Relaxed point defects in SbBiS3 (Pnma)

Each is one defect in a periodic cell, named by the atoms that it adds and removes. Nearby atoms may have rearranged, and its site needn't be the most stable one. Unless it was free, the lattice is the bulk crystal's, which may come from another functional.

One Sb vacancy (Bi12S36Sb11, net moment 1 μB), relaxed in r2SCAN+rVV10:
59
Lattice="0 0 11.1349 11.5025 0 0 11.5025 11.7036 11.1349" pbc="T T T"
S 1.4 1.34 1.792
S 8.231 0.96 2.147
S 2.618 1.077 3.375
Sb 6.154 0.98 3.523
S 10.915 2.942 4.187
S 7.149 2.927 4.925
Bi 13.226 2.966 5.358
Bi 9.696 0.979 5.769
Bi 9.67 4.838 5.861
S 4.283 0.961 6.238
S 15.782 4.877 6.252
S 12.008 1.001 7.01
S 12.037 4.921 7.014
Sb 5.248 2.899 7.594
Sb 16.835 6.814 7.578
S 9.009 2.925 7.714
S 9.05 6.854 7.723
S 14.764 6.813 9.019
S 3.189 2.919 9.059
Sb 11.067 2.898 9.061
Sb 11.078 6.797 9.154
S 6.29 0.956 9.667
S 6.254 4.847 9.724
S 17.798 8.781 9.69
S 10.204 0.967 10.524
S 10.107 4.847 10.469
S 10.052 8.803 10.497
Bi 3.937 0.954 10.87
Bi 15.449 4.935 10.879
Bi 15.389 8.827 10.851
Bi 7.561 2.892 11.444
Bi 7.518 6.822 11.405
Bi 19.051 10.697 11.408
S 13.009 10.508 11.582
S 12.834 6.843 11.869
S 5.211 2.877 12.59
S 16.692 6.813 12.58
S 16.707 10.719 12.588
Sb 11.868 8.89 13.007
S 8.2 4.861 13.276
S 19.684 8.753 13.27
Sb 11.826 5.051 13.384
S 13.985 4.818 14.527
S 13.925 8.845 14.531
Sb 6.149 4.874 14.727
Sb 17.634 8.764 14.714
S 11 6.7 15.124
S 10.891 10.789 15.261
S 7.165 6.807 16.049
S 18.662 10.69 16.032
Bi 13.364 6.905 16.382
Bi 13.217 10.767 16.359
Bi 9.647 8.904 17.052
S 15.808 8.722 17.372
S 12.081 8.726 18.023
Sb 16.859 10.719 18.697
S 20.573 10.732 18.856
S 14.802 10.71 20.099
Sb 11.171 10.731 20.39
